Relaxed structures from a DFT study of interstitial O near the interface of HfO2/SiO2 on Si(001)

They can include metastable forms and reference structures, such as a clean host or a free molecule. Learned potentials proposed many of the starting structures, and made any amorphous part.

A periodic cell (H8Hf66O261Si244), relaxed in HSE06:
579
Lattice="10.8885 10.8885 0 -10.8885 10.8885 0 1.0762 -0.3654 37.9438" pbc="T T T"
O -2.577 8.119 0.208
O -8.038 13.616 0.157
O 2.849 13.617 0.152
O -2.571 19 0.209
Si -1.428 9.265 0.26
Si -6.859 14.736 0.289
Si 4.027 14.739 0.285
Si -1.428 20.153 0.262
Si 1.592 1.728 0.421
Si 2.003 7.052 0.37
Si -6.791 9.39 0.422
Si 4.101 9.39 0.423
Si 1.592 12.617 0.417
Si 2.001 17.94 0.371
Si -3.69 6.975 0.493
Si -3.688 17.861 0.495
Si -1.715 3.573 0.616
Si -3.385 12.684 0.577
Si 7.503 12.683 0.576
Si -1.715 14.461 0.616
Si 0.239 8.146 1.54
Si 0.239 19.034 1.542
Si -8.065 10.942 1.62
Si 2.824 10.943 1.616
Si 3.022 5.46 1.714
Si -5.261 8.194 1.74
Si 5.63 8.193 1.741
Si -2.41 10.903 1.711
Si 8.478 10.903 1.71
Si -5.221 13.667 1.659
Si 5.665 13.669 1.653
Si 3.021 16.349 1.713
Si -2.584 5.387 1.795
Si -2.583 16.273 1.798
Si 0.096 2.762 1.853
Si 0.097 13.651 1.851
Si -1.109 6.795 2.987
Si -9.368 9.533 2.991
Si 1.52 9.536 2.989
Si -3.862 9.572 3.039
Si 7.028 9.572 3.04
Si -6.624 12.266 2.975
Si 4.264 12.27 2.97
Si -1.107 17.682 2.99
Si -3.975 4.111 3.146
Si 1.553 4.16 3.062
Si -6.554 6.803 3.117
Si 4.335 6.803 3.119
Si 1.554 15.048 3.06
Si -1.112 1.292 3.186
Si -1.111 12.182 3.185
Si -3.971 14.997 3.153
Si -2.554 2.711 4.418
Si 0.203 5.49 4.429
Si -7.985 8.19 4.375
Si -2.492 8.165 4.359
Si 2.903 8.194 4.372
Si -5.266 10.915 4.376
Si 5.622 10.919 4.371
Si -7.969 13.628 4.368
Si -2.547 13.597 4.427
Si 2.921 13.63 4.367
Si 0.206 16.377 4.431
Si -2.49 19.053 4.36
Si -5.255 5.469 4.524
Si 5.635 5.469 4.527
Si -10.64 10.834 4.485
Si 0.249 10.837 4.486
Si -6.613 9.543 5.748
Si 4.275 9.55 5.743
Si -1.176 4.093 5.751
Si 4.241 4.083 5.789
Si -3.843 6.838 5.79
Si 7.049 6.838 5.79
Si 1.556 6.851 5.763
Si -1.162 9.499 5.781
Si -9.293 12.259 5.774
Si -3.916 12.253 5.768
Si 1.597 12.263 5.774
Si 6.971 12.256 5.763
Si -1.164 14.981 5.76
Si 4.242 14.973 5.789
Si 1.56 17.734 5.769
Si -1.159 20.384 5.784
Si 0.186 2.724 7.102
Si -2.509 5.453 7.147
Si 2.895 5.477 7.113
Si -5.239 8.192 7.124
Si 5.651 8.199 7.114
Si -7.948 10.904 7.146
Si -2.536 10.887 7.099
Si 2.943 10.912 7.145
Si 8.353 10.889 7.091
Si -5.262 13.619 7.124
Si 0.205 13.619 7.117
Si 5.629 13.622 7.123
Si -2.505 16.339 7.149
Si 2.901 16.362 7.122
Si 0.196 8.163 7.15
Si 0.197 19.044 7.154
Si 1.522 4.122 8.444
Si -1.186 1.357 8.459
Si -3.898 4.085 8.48
Si -6.604 6.81 8.477
Si -1.161 6.815 8.518
Si 4.279 6.823 8.46
Si -9.327 9.527 8.485
Si -3.874 9.55 8.485
Si 1.559 9.537 8.48
Si 7.018 9.554 8.476
Si -6.588 12.269 8.505
Si -1.182 12.253 8.456
Si 4.306 12.273 8.505
Si -3.901 14.974 8.478
Si 1.552 15.005 8.475
Si -1.154 17.692 8.526
Si 2.899 2.784 9.777
Si -5.246 5.45 9.846
Si 5.628 5.459 9.823
Si -7.948 8.178 9.846
Si 2.941 8.19 9.836
Si 0.159 10.876 9.813
Si 5.69 10.919 9.845
Si 11.039 10.857 9.814
Si -2.553 13.597 9.832
Si 8.339 13.598 9.835
Si 2.948 13.678 9.821
Si 0.191 5.446 9.859
Si -2.533 8.186 9.865
Si 8.352 8.184 9.852
Si -5.206 10.913 9.854
Si 0.201 16.325 9.876
Si 1.54 1.377 11.044
Si 1.557 12.273 11.054
Si -1.215 4.088 11.174
Si 4.234 4.134 11.177
Si -3.909 6.822 11.205
Si 1.559 6.835 11.184
Si 6.966 6.831 11.184
Si -6.544 9.533 11.182
Si 4.352 9.543 11.169
Si -1.214 14.962 11.18
Si 1.575 17.704 11.208
Si 9.695 9.521 11.258
Si -1.201 9.558 11.251
Si 7.022 12.248 11.267
Si -3.882 12.262 11.266
Si 4.314 14.997 11.255
Si 0.161 2.656 12.407
Si -7.949 10.965 12.373
Si 2.973 10.983 12.379
Si 0.177 13.544 12.423
Si -5.327 13.64 12.53
Si -2.571 16.36 12.526
Si -2.556 5.469 12.555
Si 2.933 5.537 12.571
Si -5.211 8.188 12.621
Si 0.207 8.187 12.556
Si 5.67 8.193 12.611
Si 5.679 13.624 12.639
Si 2.967 16.409 12.592
Si 0.199 19.031 12.584
Si 8.324 10.848 12.677
Si -2.575 10.868 12.695
Si 1.519 4.049 13.675
Si -9.241 9.596 13.724
Si 1.699 9.585 13.708
Si 1.545 14.925 13.69
Si -4.1 15.127 13.848
Si -1.162 6.824 13.908
Si -1.024 12.139 13.905
Si -6.637 12.21 13.876
Si 4.288 12.206 13.909
Si 9.779 12.211 13.902
Si -1.174 17.647 13.939
Si -6.638 6.93 14.038
Si 4.198 6.971 14.014
Si 7.012 15.016 14.008
Si -3.888 9.485 14.143
Si 7.008 9.475 14.131
O -3.309 14.145 14.877
Si 2.61 2.523 15.03
Si 0.042 5.185 15.04
Si 0.553 0.187 15.142
Si 0.62 11.028 15.13
Si 2.632 13.402 15.056
Si 0.07 16.023 15.085
Si -2.161 2.969 15.166
Si -7.614 8.792 15.196
Si 3.285 8.8 15.203
Si -5.8 10.426 15.192
Si 5.109 10.408 15.21
Si -5.033 5.772 15.299
Si 5.772 5.828 15.263
Si 8.229 7.824 15.45
Si -1.903 13.604 15.427
Si -2.641 7.846 15.457
O 1.549 1.405 15.566
O -1.048 4.088 15.639
O 1.585 12.265 15.582
O 7.022 6.772 15.729
O -3.825 6.77 15.75
O -0.918 14.87 15.755
H 0.834 5.801 16.126
H 0.866 16.702 16.131
O 3.05 3.322 16.371
O 3.037 14.224 16.396
O 0.345 10.23 16.536
O 8.195 13.085 16.503
H 5.388 10.838 16.61
H -5.532 10.874 16.589
O 0.323 21.157 16.553
O 5.127 5.375 16.687
O 2.52 8.661 16.677
O 5.133 16.289 16.709
O 2.499 19.567 16.668
O -2.32 12.846 16.802
O -1.959 8.078 16.942
O -1.99 18.958 16.939
Si 1.31 9.363 17.525
Si 1.293 20.268 17.521
O -4.267 14.425 17.72
Si 2.639 3.364 17.932
O 6.533 14.471 17.89
O -0.807 5.918 17.991
Si 7.904 13.621 18.001
Si 2.613 14.275 17.955
O -0.811 16.82 17.996
O 1.137 4.008 18.099
Si -2.922 13.595 18.104
O 1.108 14.896 18.127
Si -5.474 15.462 18.051
Si 5.347 15.542 18.115
Si -1.074 7.504 18.187
O 0.359 8.252 18.211
Si -1.091 18.404 18.183
O 0.337 19.157 18.195
O -1.608 3.474 18.475
O -8.213 12.765 18.534
O 3.942 4.105 18.585
Si -0.336 4.502 18.646
O 2.693 12.786 18.551
O -1.631 14.433 18.648
O 3.869 15.079 18.618
O -8.92 10.258 18.699
O 1.978 10.267 18.688
Si -0.333 15.434 18.704
O 7.481 12.418 18.968
O -3.505 12.528 19.143
O 6.036 5.467 19.252
O -4.936 5.586 19.293
Si -8.812 11.652 19.519
Si 2.089 11.656 19.516
O -1.849 7.747 19.62
O -1.857 18.648 19.619
O 0.579 1.283 19.894
O 0.596 12.18 19.896
O -4.213 10.104 20
O 6.675 10.096 19.97
O -0.152 4.742 20.22
Si 7.545 11.453 20.249
Si -3.335 11.447 20.31
O -0.099 15.722 20.264
O -1.731 11.17 20.394
O 9.138 11.162 20.44
Si -4.503 5.208 20.809
Si -4.491 16.066 20.8
O -7.943 11.496 20.866
O 2.955 11.49 20.861
Si -0.482 11.937 21.046
Si -0.488 1.045 21.055
O -3.062 4.555 21.089
O -3.055 15.436 21.146
Si -1.681 7.994 21.217
Si -1.681 18.887 21.217
Hf -4.889 8.823 21.323
Hf 6.001 8.811 21.288
O -5.608 15.06 21.44
O 5.28 15.074 21.443
O -4.511 6.68 21.508
O 6.367 6.668 21.462
O -0.524 8.958 21.606
O 7.084 12.109 21.64
O -0.528 19.853 21.612
O 3.255 5.777 21.669
O -3.729 12.042 21.741
O 3.248 16.669 21.678
Hf -1.168 4.478 21.825
Hf -1.151 15.372 21.833
O -0.849 2.428 21.897
O -6.736 8.248 21.879
O 4.157 8.248 21.88
O -0.846 13.318 21.891
O -3.026 8.568 22.037
O 7.853 8.561 22.026
O -1.563 6.586 22.071
O 1.564 7.722 22.149
O -1.559 17.482 22.072
O 2.862 3.164 22.181
Si 3.893 4.388 22.201
O 2.859 14.056 22.177
Si 3.889 15.28 22.201
O 1.559 18.615 22.158
O 0.159 0.294 22.337
O 0.152 11.18 22.332
Si 3.023 7.207 22.371
Si 3.019 18.1 22.376
O -5.488 10.282 22.608
O 5.423 10.272 22.574
Hf -7.735 11.94 22.782
Hf 3.144 11.946 22.776
Hf 0.703 9.251 23.126
Hf 0.699 20.143 23.134
O 0.393 4.817 23.153
O 0.397 15.711 23.167
Hf -3.305 6.65 23.326
O -8.293 9.98 23.292
O 2.598 9.979 23.279
Hf -3.309 17.528 23.305
Hf 6.586 11.749 23.527
Hf -4.304 11.731 23.594
O -5.985 12.843 23.6
O 4.899 12.841 23.576
O 1.595 1.832 23.724
O 1.588 12.726 23.719
O -4.414 5.027 23.831
O -4.415 15.914 23.832
O 3.843 4.624 23.853
O -2.03 4.88 23.946
Hf -0.449 12.448 23.95
O 3.843 15.51 23.856
O -2.027 15.768 23.948
Hf -0.445 1.56 23.951
O 3.353 7.23 24.043
O -5.007 7.626 24.043
O 5.883 7.619 24.03
O -2.472 12.894 24.044
O 8.412 12.888 24.006
Hf -6.451 9.208 24.146
Hf 4.448 9.208 24.12
O 3.35 18.122 24.05
Hf 1.85 3.844 24.179
Hf 1.849 14.734 24.189
Hf -0.461 6.047 24.731
O 0.576 7.844 24.657
O -0.247 10.629 24.736
O 10.642 10.63 24.737
Hf -0.465 16.941 24.734
O 0.572 18.735 24.667
O -2.16 7.454 24.787
O -2.173 18.334 24.778
O -4.669 10.149 24.933
O 6.221 10.167 24.894
Hf 5.047 5.937 24.993
Hf -3.382 14.517 25.024
Hf 7.503 14.511 25.017
Hf 5.046 16.824 24.995
O -7.168 11.231 25.082
O 3.713 11.238 25.066
O 0.121 3.078 25.261
O 0.123 13.962 25.266
O 1.378 5.5 25.457
O 6.58 12.578 25.53
O 1.373 16.388 25.469
O -4.309 12.574 25.568
Hf -6.349 13.096 25.727
Hf 4.542 13.09 25.711
O 2.715 3.022 25.898
O 2.72 13.908 25.899
O -5.301 14.913 25.936
O 5.589 14.91 25.933
Hf 2.158 7.331 26.009
O -7.18 8.785 26.044
O 3.71 8.789 26.02
Hf 2.155 18.218 26.019
O -4.19 6.283 26.334
O 6.693 6.287 26.337
O 3.756 6.042 26.51
O -2.278 9.783 26.535
O 8.611 9.778 26.52
O 3.756 16.928 26.513
O -1.099 6.008 26.608
O -1.107 16.901 26.608
Hf -2.586 7.592 26.788
Hf 8.299 7.593 26.78
Hf -0.358 10.445 26.791
Hf 10.528 10.441 26.792
Hf -4.062 10.65 26.792
Hf 6.828 10.657 26.755
O 1.459 0.786 26.862
O -2.901 3.765 26.913
O 1.281 9.133 26.873
Hf -7.868 10.484 26.923
Hf 3.022 10.483 26.909
O 1.461 11.674 26.861
O -2.901 14.661 26.922
O 1.281 20.023 26.88
O -0.957 1.469 27.047
O -0.955 12.36 27.059
Hf 0.937 2.723 27.164
Hf 0.937 13.611 27.167
O 4.696 11.795 27.349
O -6.199 11.8 27.366
O -4.373 8.822 27.58
O 6.505 8.84 27.566
Hf -4.377 4.927 27.899
Hf -4.379 15.822 27.903
O -0.912 7.942 28.025
O -0.913 18.834 28.023
O 1.941 6.912 28.067
O 1.944 17.802 28.074
O -0.502 3.924 28.206
O -3.623 12.038 28.21
O 7.262 12.038 28.186
O -0.5 14.818 28.209
O 2.242 3.795 28.324
O 2.243 14.684 28.325
Hf -2.014 13.404 28.39
Hf 8.873 13.397 28.384
Hf 3.376 5.481 28.494
O -2.861 6.182 28.548
O -5.98 14.578 28.47
O 4.91 14.576 28.468
Hf 3.379 16.367 28.496
O -2.866 17.078 28.55
Hf -0.93 5.869 28.749
Hf -0.934 16.761 28.75
O -5.67 6.402 28.854
O 5.214 6.41 28.851
O -8.121 9.73 28.885
O 2.777 9.726 28.872
O -0.264 10.337 28.872
O 10.62 10.34 28.872
Hf 0.834 8.521 28.976
Hf 0.83 19.411 28.98
Hf -5.293 12.786 29.213
Hf 5.595 12.777 29.206
O 0.923 1.878 29.364
Hf -5.118 8.336 29.404
Hf 5.767 8.349 29.394
O 0.921 12.767 29.363
O -3.592 14.369 29.419
O 7.298 14.364 29.413
O -5.484 10.488 29.651
O 5.402 10.5 29.657
O -7.156 12.408 29.912
O 3.728 12.408 29.901
O 0.179 6.947 30.114
O 0.175 17.836 30.115
Hf 2.356 2.981 30.208
Hf 2.355 13.87 30.208
O -1.618 12.774 30.277
O 9.267 12.769 30.272
O 2.895 5.116 30.379
O -3.508 8.219 30.388
O 7.375 8.228 30.382
O 2.895 16.004 30.38
Hf -7.276 10.377 30.531
Hf 3.604 10.379 30.526
Hf 0.004 11.384 30.585
Hf 10.892 11.383 30.587
O -1.345 4.655 30.766
O -1.347 15.546 30.765
O -6.473 8.492 30.907
O 4.415 8.497 30.901
O 0.911 9.368 30.883
O 0.898 20.256 30.888
O 5.854 13.389 31.248
O -5.033 13.39 31.254
Hf -2.96 14.139 31.408
Hf 7.928 14.139 31.402
O 1.942 0.855 31.61
O 1.943 11.746 31.607
O 1.066 3.696 31.669
O 1.065 14.585 31.669
Si 7.714 8.418 31.947
Si -0.302 4.503 31.978
Si -3.169 8.414 31.952
Si -0.304 15.392 31.977
O 3.512 3.398 32.066
O -3.816 4.929 32.094
Hf 0.278 7.873 32.141
O 3.511 14.285 32.065
O -3.814 15.819 32.098
Hf 0.272 18.76 32.143
O -1.71 7.853 32.203
O -1.716 18.742 32.199
O 2.404 7.223 32.261
O -3.417 9.958 32.332
O 7.469 9.962 32.33
O -1.006 10.99 32.28
O 9.88 10.995 32.282
O 2.402 18.111 32.264
Hf 2.521 5.198 32.461
Si -6.061 13.492 32.519
Si 4.828 13.492 32.515
Hf 2.519 16.085 32.462
O 0.359 5.822 32.618
O -3.067 12.603 32.639
O 7.819 12.606 32.637
O 0.357 16.709 32.619
O -7.677 9.848 32.705
O 3.21 9.849 32.703
O -4.373 7.597 32.77
O 6.511 7.599 32.764
Si -2.472 11.144 32.933
Si 8.414 11.147 32.932
O -6.643 12.014 32.884
O 4.247 12.015 32.882
O 4.735 5.964 32.952
Hf -6.829 7.963 32.968
Hf 4.062 7.965 32.963
Si -8.15 11.368 32.998
Si 2.739 11.37 32.996
O 4.736 16.851 32.955
O -1.104 3.6 33.094
Si -4.505 5.948 33.104
Si 6.382 5.95 33.103
O -1.108 14.488 33.092
O 0.299 8.717 33.935
O -5.462 14.198 33.859
O 5.427 14.198 33.855
O 0.293 19.606 33.936
O 1.918 0.785 34.317
O 1.917 11.676 34.314
O 2.445 5.22 34.422
O 2.443 16.107 34.422
O -3.697 5.843 34.516
O -3.702 16.738 34.518
O -2.619 10.963 34.555
O 8.265 10.965 34.554
Si -0.9 14.33 34.75
Si -0.897 3.44 34.751
O 3.422 7.633 34.82
O 3.419 18.521 34.824
O 0.624 2.884 35.101
O 0.622 13.774 35.098
O 3.486 2.523 35.344
O -1.257 4.909 35.307
O -1.625 7.459 35.253
O -2.091 13.396 35.27
O 3.484 13.414 35.34
O 8.799 13.397 35.27
O -1.261 15.798 35.303
O -1.629 18.349 35.255
Si 2.45 6.47 35.44
Si -0.133 8.139 35.366
Si -5.78 13.675 35.385
Si 5.108 13.678 35.381
Si 2.446 17.357 35.441
Si -0.136 19.027 35.368
Si 1.955 1.947 35.456
Si -2.404 6.06 35.484
O -4.685 12.458 35.522
O 6.203 12.462 35.522
Si 1.954 12.838 35.453
Si -2.407 16.95 35.486
Si -3.073 12.135 35.567
Si 7.814 12.137 35.567
O 0.944 6.994 35.731
O 0.94 17.881 35.731
O -0.088 9.217 36.611
O -5.457 14.676 36.631
O 5.428 14.681 36.627
O -0.09 20.105 36.612
O 1.868 1.249 36.914
O 2.871 5.905 36.905
O 1.867 12.14 36.911
O 2.866 16.791 36.906
O -3.033 6.004 36.979
O -3.033 16.89 36.981
O -2.743 11.682 37.071
O 8.145 11.682 37.07
H -0.159 3.629 37.23
H -5.075 9.602 37.154
H 5.822 9.597 37.156
H -0.162 14.519 37.229
O -6.801 7.895 37.897
O 4.09 7.896 37.898
